Relaxed structures from a DFT study of Mg at the coincidence interface of Cu(111) with two sheets of graphene

They can include metastable forms and reference structures, such as a clean host or a free molecule. Learned potentials proposed many of the starting structures, and made any amorphous part.

A periodic cell (Cu107Mg), relaxed in r2SCAN+rVV10:
108
Lattice="10.6787 0 0 0 10.6787 0 0 0 10.6787" pbc="T T T"
Cu 3.566 0.001 0
Mg 7.12 -0.001 0.001
Cu 10.668 -0.001 0
Cu 1.778 1.779 0
Cu 5.303 1.815 0
Cu 8.936 1.818 0.001
Cu 0.014 3.575 0
Cu 3.546 3.573 0
Cu 7.118 3.55 0
Cu 1.78 5.339 0
Cu 5.34 5.339 0
Cu 8.897 5.34 0
Cu 0.014 7.104 0
Cu 3.545 7.105 0
Cu 7.117 7.128 0
Cu 1.78 8.9 0
Cu 5.301 8.864 -0.001
Cu 8.936 8.861 0.001
Cu 1.779 0 1.779
Cu 5.302 0.001 1.816
Cu 0.008 1.786 1.787
Cu 3.549 1.786 1.786
Cu 7.12 1.816 1.818
Cu 1.779 3.562 1.783
Cu 5.333 3.567 1.786
Cu 8.905 3.569 1.786
Cu 0.003 5.34 1.783
Cu 3.556 5.338 1.783
Cu 7.118 5.34 1.779
Cu 1.78 7.116 1.783
Cu 5.332 7.11 1.786
Cu 8.904 7.11 1.787
Cu 0.009 8.892 1.786
Cu 3.55 8.894 1.786
Cu 7.117 8.862 1.817
Cu 8.935 10.677 1.819
Cu 0.015 -0.001 3.575
Cu 3.545 0 3.573
Cu 7.118 -0.001 3.552
Cu 1.779 1.783 3.563
Cu 5.333 1.786 3.568
Cu 8.905 1.786 3.569
Cu 0.003 3.563 3.563
Cu 3.555 3.562 3.563
Cu 7.119 3.574 3.574
Cu 1.78 5.339 3.562
Cu 5.335 5.339 3.562
Cu 8.902 5.339 3.562
Cu 0.003 7.115 3.563
Cu 3.556 7.115 3.563
Cu 7.118 7.104 3.574
Cu 1.78 8.895 3.563
Cu 5.332 8.893 3.568
Cu 8.904 8.892 3.568
Cu 1.78 0 5.34
Cu 5.339 0 5.34
Cu 8.898 -0.001 5.339
Cu 0.003 1.783 5.339
Cu 3.556 1.783 5.339
Cu 7.119 1.779 5.339
Cu 1.779 3.562 5.339
Cu 5.336 3.563 5.34
Cu 8.902 3.563 5.339
Cu 0.002 5.339 5.339
Cu 3.556 5.339 5.339
Cu 7.119 5.339 5.339
Cu 1.78 7.116 5.339
Cu 5.335 7.115 5.339
Cu 8.902 7.115 5.339
Cu 0.003 8.895 5.338
Cu 3.556 8.895 5.34
Cu 7.118 8.899 5.339
Cu 0.015 -0.001 7.104
Cu 3.545 0 7.106
Cu 7.118 -0.001 7.127
Cu 1.779 1.783 7.116
Cu 5.333 1.786 7.11
Cu 8.905 1.786 7.109
Cu 0.003 3.563 7.116
Cu 3.556 3.563 7.116
Cu 7.119 3.574 7.105
Cu 1.78 5.339 7.117
Cu 5.335 5.339 7.117
Cu 8.902 5.339 7.116
Cu 0.003 7.115 7.115
Cu 3.555 7.115 7.116
Cu 7.118 7.104 7.105
Cu 1.779 8.895 7.116
Cu 5.333 8.893 7.111
Cu 8.904 8.892 7.109
Cu 1.778 0 8.9
Cu 5.303 0 8.863
Cu 0.007 1.786 8.893
Cu 3.55 1.786 8.893
Cu 7.119 1.816 8.862
Cu 1.779 3.562 8.896
Cu 5.333 3.567 8.893
Cu 8.905 3.569 8.893
Cu 0.003 5.339 8.895
Cu 3.556 5.339 8.896
Cu 7.119 5.34 8.9
Cu 1.779 7.115 8.895
Cu 5.332 7.11 8.893
Cu 8.905 7.11 8.893
Cu 0.008 8.892 8.893
Cu 3.55 8.893 8.892
Cu 7.118 8.861 8.862
Cu 8.935 10.678 8.86

A periodic cell (Cu108Mg), relaxed in r2SCAN+rVV10:
109
Lattice="10.6787 0 0 0 10.6787 0 0 0 10.6787" pbc="T T T"
Cu 0.071 7.156 0.072
Cu 3.486 7.158 0.071
Mg 1.779 0.062 1.779
Cu 5.4 0.122 1.779
Cu 8.837 0.122 1.779
Cu 7.117 1.822 1.778
Cu 3.602 1.876 1.778
Cu 10.633 1.875 1.78
Cu 8.798 3.548 1.778
Cu 1.778 3.613 1.779
Cu 5.436 3.551 1.778
Cu 3.817 5.236 1.777
Cu 10.412 5.234 1.778
Cu 7.119 5.382 1.778
Cu 1.774 6.092 1.779
Cu 5.374 7.157 1.778
Cu 8.862 7.158 1.778
Cu 1.783 8.182 1.776
Cu 7.117 8.962 1.779
Cu 3.835 9.061 1.779
Cu 10.406 9.06 1.779
Cu 0.071 7.157 3.486
Cu 3.485 7.156 3.484
Cu 3.617 0.082 3.618
Cu 7.118 0.051 3.584
Cu 10.619 0.081 3.619
Cu 5.365 1.836 3.591
Cu 8.871 1.836 3.591
Cu 1.778 1.876 3.603
Cu 3.597 3.588 3.597
Cu 7.118 3.61 3.593
Cu 10.638 3.588 3.599
Cu 5.372 5.391 3.596
Cu 8.862 5.391 3.598
Cu 7.118 7.168 3.567
Cu 5.375 8.943 3.6
Cu 8.861 8.943 3.599
Cu 1.779 5.236 3.821
Cu 1.778 9.06 3.831
Cu 5.328 7.167 5.328
Cu 8.906 7.167 5.329
Cu 5.367 0.047 5.367
Cu 8.868 0.047 5.367
Cu 1.779 0.121 5.399
Cu 3.59 1.835 5.365
Cu 7.117 1.831 5.36
Cu 10.645 1.835 5.366
Cu 1.778 3.55 5.437
Cu 5.359 3.616 5.359
Cu 8.876 3.615 5.36
Cu 3.598 5.392 5.373
Cu 7.117 5.404 5.357
Cu 10.638 5.392 5.373
Cu 1.778 7.157 5.374
Cu 3.599 8.943 5.374
Cu 7.118 8.933 5.357
Cu 10.636 8.943 5.375
Cu 7.118 0.04 7.117
Cu 3.584 0.051 7.117
Cu 10.652 0.051 7.118
Cu 1.778 1.822 7.117
Cu 5.359 1.831 7.117
Cu 8.876 1.831 7.118
Cu 3.593 3.61 7.118
Cu 7.117 3.62 7.118
Cu 10.643 3.61 7.118
Cu 1.778 5.383 7.118
Cu 5.357 5.404 7.118
Cu 8.878 5.404 7.118
Cu 3.566 7.168 7.118
Cu 7.118 7.169 7.118
Cu 10.668 7.169 7.118
Cu 5.357 8.933 7.117
Cu 8.879 8.934 7.118
Cu 1.778 8.961 7.118
Cu 1.778 0.122 8.836
Cu 1.778 3.549 8.799
Cu 5.366 0.047 8.868
Cu 8.869 0.046 8.869
Cu 3.591 1.835 8.87
Cu 7.118 1.83 8.876
Cu 10.645 1.835 8.87
Cu 5.36 3.615 8.876
Cu 8.876 3.615 8.876
Cu 3.598 5.391 8.862
Cu 7.118 5.404 8.878
Cu 10.638 5.391 8.863
Cu 1.778 7.157 8.862
Cu 5.329 7.168 8.906
Cu 8.907 7.167 8.907
Cu 3.599 8.943 8.86
Cu 7.118 8.934 8.879
Cu 10.635 8.943 8.86
Cu 1.78 5.235 10.415
Cu 1.776 9.06 10.402
Cu 3.617 0.08 10.618
Cu 10.618 0.082 10.618
Cu 5.365 1.835 10.644
Cu 8.87 1.835 10.645
Cu 1.779 1.875 10.634
Cu 3.597 3.587 10.636
Cu 7.117 3.61 10.642
Cu 10.639 3.587 10.638
Cu 5.372 5.391 10.638
Cu 8.862 5.391 10.637
Cu 5.375 8.944 10.636
Cu 8.862 8.943 10.637
Cu 7.118 0.051 10.651
Cu 7.117 7.169 10.668

A periodic cell (C52Cu83Mg), relaxed in r2SCAN+rVV10 with the first 38 atoms held:
136
Lattice="7.5521 4.3602 0 -7.5521 4.3602 0 0 0 22.0995" pbc="T T T"
C -0.976 0.972 15.995
C 1.734 1.643 15.992
C 3.09 1.979 15.993
C -0.589 2.314 15.988
C 0.766 2.649 15.987
C -2.912 2.985 15.992
C -1.557 3.321 15.987
C 3.477 3.32 15.992
C -5.236 3.655 15.992
C 4.833 3.656 15.995
C -3.881 3.991 15.993
C 1.154 3.991 15.98
C 2.509 4.326 15.987
C -6.204 4.662 15.993
C -1.17 4.662 15.98
C 0.186 4.997 15.978
C 5.22 4.997 15.995
C -3.493 5.333 15.992
C -2.138 5.668 15.987
C 2.897 5.668 15.988
C 4.252 6.003 15.995
C 0.573 6.339 15.98
C 1.929 6.674 15.987
C -1.75 7.01 15.988
C -0.395 7.345 15.987
C -0.008 8.686 15.992
Cu -1.072 1.363 19.25
Cu 5.219 3.543 19.25
Cu 3.962 5.725 19.25
Cu 1.446 1.365 19.251
Cu -4.851 3.544 19.251
Cu -2.331 3.541 19.253
Cu 0.188 3.544 19.256
Cu 2.705 3.545 19.253
Cu -3.59 5.722 19.251
Cu -1.074 5.722 19.256
Cu 1.443 5.726 19.256
Cu 0.183 7.905 19.253
Cu -2.329 2.089 1.227
Cu 0.189 2.089 1.226
Cu 2.708 2.091 1.225
Cu -6.102 4.27 1.226
Cu -3.587 4.271 1.227
Cu -1.071 4.269 1.226
Cu 1.448 4.27 1.228
Cu 3.966 4.271 1.227
Cu 6.484 4.27 1.226
Cu 0.191 6.45 1.226
Cu 2.708 6.449 1.228
Cu -2.328 6.452 1.226
Cu -1.072 1.36 3.278
Cu 1.448 1.362 3.271
Cu -4.844 3.54 3.279
Cu -2.331 3.54 3.278
Cu 0.187 3.54 3.275
Cu 2.707 3.545 3.278
Cu 5.224 3.544 3.278
Cu -3.587 5.725 3.274
Cu -1.07 5.721 3.271
Cu 1.45 5.72 3.279
Cu 3.965 5.722 3.285
Cu 0.192 7.9 3.274
Cu 0.187 0.632 5.318
Cu -3.589 2.809 5.341
Cu -1.076 2.81 5.329
Cu 1.447 2.813 5.318
Cu 3.964 2.817 5.329
Cu -4.847 4.992 5.319
Cu -2.331 4.992 5.319
Cu 0.188 4.992 5.319
Cu 2.707 4.994 5.341
Cu 5.219 4.994 5.34
Cu -1.071 7.172 5.318
Cu 1.45 7.17 5.33
Cu -2.335 2.082 7.405
Cu 0.198 2.092 7.357
Cu 2.712 2.079 7.359
Cu -6.107 4.269 7.359
Cu -3.584 4.265 7.365
Cu -1.06 4.269 7.359
Cu 1.453 4.268 7.365
Cu 3.969 4.278 7.407
Cu 6.484 4.268 7.362
Cu -2.327 6.439 7.358
Cu 2.719 6.441 7.409
Cu 0.187 6.452 7.36
Cu -1.019 1.355 9.382
Cu 1.451 1.361 9.404
Cu 0.187 3.537 9.403
Cu 2.682 3.497 9.385
Cu 5.258 3.496 9.382
Cu -4.864 3.584 9.389
Cu -2.308 3.581 9.386
Cu -3.583 5.723 9.405
Cu -1.066 5.717 9.405
Cu 1.402 5.714 9.387
Cu 0.198 7.898 9.403
Mg 3.966 5.713 9.934
C 0.045 0.11 12.723
C 0.432 1.452 12.72
C 1.787 1.787 12.71
C -1.889 2.124 12.746
C -0.534 2.458 12.729
C -4.215 2.797 12.735
C -2.858 3.131 12.741
C 2.174 3.129 12.713
C 3.529 3.462 12.721
C -5.184 3.801 12.72
C -0.149 3.8 12.715
C 1.206 4.135 12.714
C 6.243 4.134 12.733
C -2.472 4.472 12.723
C -1.117 4.806 12.715
C 3.918 4.805 12.733
C -4.797 5.142 12.713
C 5.276 5.141 12.745
C -3.441 5.477 12.713
C 1.591 5.477 12.717
C 2.948 5.814 12.731
C -0.731 6.148 12.711
C 0.625 6.483 12.715
C -3.054 6.818 12.717
C -1.698 7.154 12.72
C 1.013 7.825 12.716
Cu 0.186 0.636 21.281
Cu -3.592 2.815 21.282
Cu -1.074 2.814 21.283
Cu 1.444 2.815 21.283
Cu 3.962 2.815 21.282
Cu -4.85 4.996 21.282
Cu -2.333 4.995 21.283
Cu 0.185 4.995 21.285
Cu 2.703 4.996 21.283
Cu 5.22 4.995 21.281
Cu -1.074 7.176 21.282
Cu 1.444 7.176 21.283

A periodic cell (C52Cu83Mg), relaxed in r2SCAN+rVV10 with the first 38 atoms held:
136
Lattice="7.5521 4.3602 0 -7.5521 4.3602 0 0 0 22.0995" pbc="T T T"
C -0.976 0.972 15.995
C 1.734 1.643 15.992
C 3.09 1.979 15.993
C -0.589 2.314 15.988
C 0.766 2.649 15.987
C -2.912 2.985 15.992
C -1.557 3.321 15.987
C 3.477 3.32 15.992
C -5.236 3.655 15.992
C 4.833 3.656 15.995
C -3.881 3.991 15.993
C 1.154 3.991 15.98
C 2.509 4.326 15.987
C -6.204 4.662 15.993
C -1.17 4.662 15.98
C 0.186 4.997 15.978
C 5.22 4.997 15.995
C -3.493 5.333 15.992
C -2.138 5.668 15.987
C 2.897 5.668 15.988
C 4.252 6.003 15.995
C 0.573 6.339 15.98
C 1.929 6.674 15.987
C -1.75 7.01 15.988
C -0.395 7.345 15.987
C -0.008 8.686 15.992
Cu -1.072 1.363 19.25
Cu 5.219 3.543 19.25
Cu 3.962 5.725 19.25
Cu 1.446 1.365 19.251
Cu -4.851 3.544 19.251
Cu -2.331 3.541 19.253
Cu 0.188 3.544 19.256
Cu 2.705 3.545 19.253
Cu -3.59 5.722 19.251
Cu -1.074 5.722 19.256
Cu 1.443 5.726 19.256
Cu 0.183 7.905 19.253
Cu -2.323 2.094 1.225
Cu 0.194 2.097 1.227
Cu 2.71 2.095 1.226
Cu -6.101 4.275 1.228
Cu -3.584 4.274 1.226
Cu -1.065 4.277 1.226
Cu 1.453 4.277 1.226
Cu 3.971 4.275 1.225
Cu 6.489 4.275 1.227
Cu -2.324 6.455 1.227
Cu 0.194 6.457 1.229
Cu 2.712 6.455 1.227
Cu -1.061 1.369 3.278
Cu 1.452 1.369 3.279
Cu -4.842 3.549 3.279
Cu -2.322 3.55 3.271
Cu 2.713 3.55 3.271
Cu 5.233 3.549 3.277
Cu 0.196 3.553 3.275
Cu -3.583 5.728 3.275
Cu -1.063 5.733 3.279
Cu 1.454 5.733 3.279
Cu 3.974 5.728 3.274
Cu 0.195 7.91 3.286
Cu 0.196 0.64 5.341
Cu -3.582 2.823 5.318
Cu -1.063 2.823 5.319
Cu 1.454 2.823 5.319
Cu 3.973 2.823 5.318
Cu -4.844 5.001 5.329
Cu -2.322 5.004 5.319
Cu 0.195 5.008 5.33
Cu 2.712 5.004 5.319
Cu 5.234 5.001 5.327
Cu -1.06 7.185 5.341
Cu 1.451 7.185 5.342
Cu -2.322 2.103 7.357
Cu 0.203 2.099 7.364
Cu 2.728 2.103 7.359
Cu -6.1 4.277 7.407
Cu -3.569 4.286 7.359
Cu -1.055 4.274 7.361
Cu 1.459 4.274 7.36
Cu 3.974 4.285 7.357
Cu 6.506 4.276 7.405
Cu -2.312 6.462 7.365
Cu 0.202 6.472 7.408
Cu 2.717 6.462 7.364
Cu -1.076 1.423 9.383
Cu 1.485 1.422 9.387
Cu -4.782 3.551 9.386
Cu -2.315 3.556 9.403
Cu 0.205 3.561 9.406
Cu 2.724 3.554 9.404
Cu 5.193 3.551 9.384
Cu -3.575 5.732 9.405
Cu -1.081 5.696 9.39
Cu 1.492 5.693 9.389
Cu 3.984 5.732 9.401
Mg 0.208 7.92 9.928
C 0.33 1.299 12.723
C 1.685 1.633 12.718
C -1.995 1.968 12.725
C -0.639 2.304 12.721
C -4.317 2.638 12.72
C -2.962 2.974 12.718
C 2.072 2.974 12.713
C 3.427 3.31 12.721
C -5.283 3.645 12.719
C -0.252 3.645 12.712
C 1.103 3.979 12.712
C 6.135 3.98 12.738
C -2.576 4.315 12.715
C -1.221 4.65 12.717
C 3.814 4.651 12.725
C -4.899 4.986 12.718
C 5.168 4.987 12.734
C -3.544 5.322 12.717
C 1.491 5.32 12.716
C 2.846 5.657 12.72
C -0.835 5.991 12.728
C 0.522 6.324 12.724
C -3.158 6.663 12.726
C -1.803 6.998 12.736
C 0.911 7.668 12.72
C -0.06 8.677 12.728
Cu 0.187 0.639 21.282
Cu -3.59 2.817 21.282
Cu -1.072 2.818 21.283
Cu 1.447 2.818 21.283
Cu 3.964 2.817 21.282
Cu -4.848 4.998 21.282
Cu -2.331 4.997 21.283
Cu 0.187 4.999 21.285
Cu 2.705 4.998 21.282
Cu 5.222 4.998 21.28
Cu -1.072 7.179 21.283
Cu 1.445 7.179 21.284

A periodic cell (C52Cu83Mg), relaxed in r2SCAN+rVV10 with the first 38 atoms held:
136
Lattice="7.5521 4.3602 0 -7.5521 4.3602 0 0 0 22.0995" pbc="T T T"
C -0.976 0.972 15.995
C 1.734 1.643 15.992
C 3.09 1.979 15.993
C -0.589 2.314 15.988
C 0.766 2.649 15.987
C -2.912 2.985 15.992
C -1.557 3.321 15.987
C 3.477 3.32 15.992
C -5.236 3.655 15.992
C 4.833 3.656 15.995
C -3.881 3.991 15.993
C 1.154 3.991 15.98
C 2.509 4.326 15.987
C -6.204 4.662 15.993
C -1.17 4.662 15.98
C 0.186 4.997 15.978
C 5.22 4.997 15.995
C -3.493 5.333 15.992
C -2.138 5.668 15.987
C 2.897 5.668 15.988
C 4.252 6.003 15.995
C 0.573 6.339 15.98
C 1.929 6.674 15.987
C -1.75 7.01 15.988
C -0.395 7.345 15.987
C -0.008 8.686 15.992
Cu -1.072 1.363 19.25
Cu 5.219 3.543 19.25
Cu 3.962 5.725 19.25
Cu 1.446 1.365 19.251
Cu -4.851 3.544 19.251
Cu -2.331 3.541 19.253
Cu 0.188 3.544 19.256
Cu 2.705 3.545 19.253
Cu -3.59 5.722 19.251
Cu -1.074 5.722 19.256
Cu 1.443 5.726 19.256
Cu 0.183 7.905 19.253
Cu -2.33 2.094 1.226
Cu 0.189 2.097 1.228
Cu 2.707 2.095 1.227
Cu -6.105 4.278 1.226
Cu -3.587 4.274 1.226
Cu -1.069 4.274 1.229
Cu 1.446 4.274 1.229
Cu 3.964 4.274 1.225
Cu 6.482 4.277 1.225
Cu -2.327 6.454 1.226
Cu 0.188 6.457 1.228
Cu 2.704 6.455 1.226
Cu -1.071 1.372 3.278
Cu 1.446 1.372 3.279
Cu -4.848 3.549 3.271
Cu -2.328 3.548 3.278
Cu 0.188 3.55 3.286
Cu 2.703 3.548 3.279
Cu 5.222 3.549 3.271
Cu -3.586 5.728 3.275
Cu -1.069 5.728 3.279
Cu 1.443 5.728 3.279
Cu 3.96 5.728 3.274
Cu 0.187 7.913 3.275
Cu 0.185 0.648 5.328
Cu -3.591 2.822 5.318
Cu -1.071 2.824 5.341
Cu 1.441 2.825 5.342
Cu 3.961 2.822 5.318
Cu -4.85 5.003 5.319
Cu -2.329 5 5.329
Cu 0.185 4.999 5.343
Cu 2.698 5 5.329
Cu 5.219 5.003 5.317
Cu -1.074 7.182 5.319
Cu 1.442 7.183 5.319
Cu -2.327 2.101 7.363
Cu 0.19 2.112 7.407
Cu 2.705 2.101 7.365
Cu -6.106 4.275 7.359
Cu -3.593 4.285 7.359
Cu -1.06 4.274 7.409
Cu 1.439 4.275 7.408
Cu 3.97 4.284 7.357
Cu 6.484 4.273 7.357
Cu -2.335 6.461 7.359
Cu 0.189 6.458 7.365
Cu 2.712 6.463 7.359
Cu -1.099 1.336 9.383
Cu 1.476 1.336 9.389
Cu -2.381 3.549 9.385
Cu 2.756 3.548 9.386
Cu -4.848 3.555 9.405
Cu 5.225 3.555 9.4
Cu -3.582 5.731 9.406
Cu 3.959 5.73 9.4
Cu -1.09 5.78 9.388
Cu 1.467 5.779 9.387
Cu 0.19 7.922 9.404
Mg 0.186 3.557 9.937
C 0.387 1.321 12.734
C 1.742 1.657 12.729
C -1.939 1.993 12.731
C -0.583 2.326 12.731
C -4.261 2.665 12.719
C -2.906 3.001 12.724
C 2.131 2.999 12.726
C 3.486 3.336 12.723
C -5.229 3.671 12.717
C -0.195 3.671 12.718
C 1.164 4.007 12.722
C 6.195 4.006 12.726
C -2.52 4.342 12.72
C -1.165 4.68 12.72
C 3.872 4.677 12.724
C -4.842 5.012 12.72
C 5.227 5.012 12.729
C -3.487 5.349 12.716
C 1.55 5.351 12.721
C 2.905 5.684 12.723
C -0.776 6.02 12.721
C 0.58 6.355 12.722
C -3.099 6.69 12.718
C -1.744 7.026 12.721
C 0.967 7.696 12.721
C -0.001 8.7 12.728
Cu 0.185 0.639 21.282
Cu -3.593 2.817 21.281
Cu -1.074 2.817 21.283
Cu 1.444 2.818 21.284
Cu 3.961 2.817 21.282
Cu -4.85 4.998 21.282
Cu -2.333 4.997 21.283
Cu 0.185 4.998 21.286
Cu 2.702 4.998 21.283
Cu 5.219 4.998 21.28
Cu -1.075 7.179 21.283
Cu 1.442 7.179 21.283

A periodic cell (C52Cu83Mg), relaxed in r2SCAN+rVV10 with the first 38 atoms held:
136
Lattice="7.5521 4.3602 0 -7.5521 4.3602 0 0 0 22.0995" pbc="T T T"
C -0.976 0.972 15.995
C 1.734 1.643 15.992
C 3.09 1.979 15.993
C -0.589 2.314 15.988
C 0.766 2.649 15.987
C -2.912 2.985 15.992
C -1.557 3.321 15.987
C 3.477 3.32 15.992
C -5.236 3.655 15.992
C 4.833 3.656 15.995
C -3.881 3.991 15.993
C 1.154 3.991 15.98
C 2.509 4.326 15.987
C -6.204 4.662 15.993
C -1.17 4.662 15.98
C 0.186 4.997 15.978
C 5.22 4.997 15.995
C -3.493 5.333 15.992
C -2.138 5.668 15.987
C 2.897 5.668 15.988
C 4.252 6.003 15.995
C 0.573 6.339 15.98
C 1.929 6.674 15.987
C -1.75 7.01 15.988
C -0.395 7.345 15.987
C -0.008 8.686 15.992
Cu -1.072 1.363 19.25
Cu 5.219 3.543 19.25
Cu 3.962 5.725 19.25
Cu 1.446 1.365 19.251
Cu -4.851 3.544 19.251
Cu -2.331 3.541 19.253
Cu 0.188 3.544 19.256
Cu 2.705 3.545 19.253
Cu -3.59 5.722 19.251
Cu -1.074 5.722 19.256
Cu 1.443 5.726 19.256
Cu 0.183 7.905 19.253
Cu -2.324 2.091 1.226
Cu 0.194 2.091 1.225
Cu 2.711 2.093 1.227
Cu -6.099 4.272 1.228
Cu -3.585 4.271 1.228
Cu -1.067 4.271 1.226
Cu 1.452 4.274 1.226
Cu 3.969 4.274 1.225
Cu 6.488 4.272 1.224
Cu -2.326 6.451 1.226
Cu 0.192 6.452 1.227
Cu 2.71 6.454 1.228
Cu -1.062 1.363 3.274
Cu 1.455 1.363 3.278
Cu -4.841 3.545 3.285
Cu -2.327 3.543 3.278
Cu 0.194 3.545 3.271
Cu 2.712 3.548 3.275
Cu 5.229 3.545 3.27
Cu -3.585 5.723 3.278
Cu -1.068 5.723 3.275
Cu 1.453 5.728 3.278
Cu 3.969 5.728 3.278
Cu 0.196 7.904 3.278
Cu 0.197 0.634 5.328
Cu -3.587 2.818 5.34
Cu -1.066 2.817 5.318
Cu 1.452 2.816 5.319
Cu 3.969 2.816 5.318
Cu -4.842 4.994 5.341
Cu -2.329 4.994 5.329
Cu 0.193 4.997 5.319
Cu 2.71 5.002 5.329
Cu 5.227 4.997 5.317
Cu -1.065 7.176 5.318
Cu 1.454 7.179 5.341
Cu -2.321 2.094 7.362
Cu 0.193 2.095 7.358
Cu 2.717 2.09 7.365
Cu -6.085 4.268 7.407
Cu -3.587 4.267 7.406
Cu -1.055 4.277 7.359
Cu 1.459 4.265 7.36
Cu 3.973 4.265 7.357
Cu 6.487 4.277 7.356
Cu -2.312 6.454 7.358
Cu 0.201 6.454 7.365
Cu 2.715 6.464 7.407
Cu -1.055 1.365 9.4
Cu 1.437 1.413 9.387
Cu -2.272 3.541 9.385
Cu 0.198 3.546 9.405
Cu 2.719 3.549 9.404
Cu 5.236 3.544 9.401
Cu -1.063 5.723 9.404
Cu 1.43 5.684 9.387
Cu 4.003 5.683 9.383
Cu -3.555 5.768 9.387
Cu 0.152 7.903 9.385
Mg -4.838 3.544 9.934
C -0.014 0.026 12.726
C 0.375 1.368 12.722
C 1.73 1.705 12.719
C -1.947 2.038 12.731
C -0.592 2.373 12.723
C -4.27 2.707 12.726
C -2.913 3.045 12.733
C 2.118 3.045 12.715
C 3.473 3.38 12.719
C -5.241 3.716 12.721
C -0.206 3.715 12.716
C 1.149 4.051 12.715
C 6.184 4.051 12.725
C -2.528 4.387 12.73
C -1.173 4.722 12.721
C 3.861 4.721 12.725
C -4.852 5.06 12.723
C 5.216 5.057 12.729
C -3.496 5.394 12.726
C 1.536 5.392 12.721
C 2.892 5.725 12.727
C -0.788 6.063 12.719
C 0.567 6.398 12.723
C -3.11 6.735 12.72
C -1.755 7.07 12.721
C 0.952 7.74 12.723
Cu 0.188 0.637 21.281
Cu -3.59 2.816 21.282
Cu -1.072 2.816 21.282
Cu 1.447 2.817 21.283
Cu 3.963 2.816 21.282
Cu -4.848 4.997 21.282
Cu -2.332 4.995 21.283
Cu 0.186 4.997 21.285
Cu 2.705 4.997 21.282
Cu 5.222 4.996 21.28
Cu -1.073 7.177 21.282
Cu 1.445 7.178 21.284

A periodic cell (C52Cu83Mg), relaxed in r2SCAN+rVV10 with the first 38 atoms held:
136
Lattice="7.5521 4.3602 0 -7.5521 4.3602 0 0 0 22.0995" pbc="T T T"
C -0.976 0.972 15.995
C 1.734 1.643 15.992
C 3.09 1.979 15.993
C -0.589 2.314 15.988
C 0.766 2.649 15.987
C -2.912 2.985 15.992
C -1.557 3.321 15.987
C 3.477 3.32 15.992
C -5.236 3.655 15.992
C 4.833 3.656 15.995
C -3.881 3.991 15.993
C 1.154 3.991 15.98
C 2.509 4.326 15.987
C -6.204 4.662 15.993
C -1.17 4.662 15.98
C 0.186 4.997 15.978
C 5.22 4.997 15.995
C -3.493 5.333 15.992
C -2.138 5.668 15.987
C 2.897 5.668 15.988
C 4.252 6.003 15.995
C 0.573 6.339 15.98
C 1.929 6.674 15.987
C -1.75 7.01 15.988
C -0.395 7.345 15.987
C -0.008 8.686 15.992
Cu -1.072 1.363 19.25
Cu 5.219 3.543 19.25
Cu 3.962 5.725 19.25
Cu 1.446 1.365 19.251
Cu -4.851 3.544 19.251
Cu -2.331 3.541 19.253
Cu 0.188 3.544 19.256
Cu 2.705 3.545 19.253
Cu -3.59 5.722 19.251
Cu -1.074 5.722 19.256
Cu 1.443 5.726 19.256
Cu 0.183 7.905 19.253
Cu -2.327 2.094 1.229
Cu 0.19 2.094 1.23
Cu 2.705 2.097 1.229
Cu -6.103 4.275 1.234
Cu -3.586 4.275 1.23
Cu -1.068 4.275 1.228
Cu 1.45 4.275 1.23
Cu 3.967 4.274 1.234
Cu 6.484 4.271 1.228
Cu -2.328 6.455 1.23
Cu 0.191 6.455 1.23
Cu 2.711 6.457 1.229
Cu -1.068 1.359 3.274
Cu 1.445 1.371 3.288
Cu -2.327 3.549 3.28
Cu 0.19 3.549 3.28
Cu 5.225 3.544 3.287
Cu -4.841 3.551 3.288
Cu 2.704 3.552 3.288
Cu -3.594 5.734 3.274
Cu -1.068 5.728 3.28
Cu 1.458 5.734 3.275
Cu 3.97 5.731 3.287
Cu 0.191 7.904 3.288
Cu 0.186 0.632 5.338
Cu -3.577 2.828 5.35
Cu -1.071 2.798 5.317
Cu 3.955 2.824 5.338
Cu -4.855 5.008 5.339
Cu -2.35 5.012 5.317
Cu 0.21 5.014 5.318
Cu 2.714 5.008 5.339
Cu 5.224 4.991 5.337
Cu 1.456 7.186 5.339
Cu 1.436 2.828 5.351
Cu -1.071 7.168 5.35
Cu -2.35 2.065 7.398
Cu 0.219 2.065 7.401
Cu 2.715 2.096 7.395
Cu -6.1 4.28 7.392
Cu -3.625 4.273 7.401
Mg -1.065 4.278 7.449
Cu 1.495 4.275 7.403
Cu 3.97 4.278 7.39
Cu 6.487 4.283 7.393
Cu -2.341 6.496 7.401
Cu 0.212 6.497 7.403
Cu 2.706 6.457 7.395
Cu -1.066 1.395 9.422
Cu 1.469 1.368 9.439
Cu -4.857 3.543 9.439
Cu 2.727 3.541 9.438
Cu 5.233 3.569 9.433
Cu -3.564 5.722 9.428
Cu 1.436 5.723 9.429
Cu 3.953 5.724 9.434
Cu 0.193 7.933 9.437
Cu -2.353 3.537 9.528
Cu 0.22 3.539 9.53
Cu -1.063 5.764 9.529
C 0.003 0.038 12.707
C 0.391 1.379 12.707
C 1.746 1.715 12.7
C -1.932 2.05 12.711
C -0.577 2.385 12.709
C -4.256 2.722 12.701
C -2.9 3.057 12.704
C 2.134 3.057 12.7
C 3.489 3.393 12.704
C -5.225 3.728 12.697
C -0.19 3.727 12.701
C 1.166 4.063 12.699
C 6.2 4.063 12.71
C -2.514 4.399 12.701
C -1.158 4.734 12.701
C 3.877 4.734 12.708
C -4.837 5.069 12.698
C 5.232 5.069 12.714
C -3.482 5.405 12.699
C 1.553 5.405 12.697
C 2.908 5.74 12.703
C -0.771 6.075 12.698
C 0.585 6.411 12.698
C -3.095 6.746 12.704
C -1.74 7.082 12.704
C 0.972 7.752 12.699
Cu 0.186 0.638 21.285
Cu -3.59 2.818 21.283
Cu -1.074 2.817 21.284
Cu 1.444 2.818 21.284
Cu 3.962 2.817 21.285
Cu -4.85 4.998 21.285
Cu -2.333 4.997 21.285
Cu 0.186 4.998 21.287
Cu 2.704 4.998 21.285
Cu 5.22 4.997 21.283
Cu -1.074 7.177 21.284
Cu 1.444 7.179 21.286
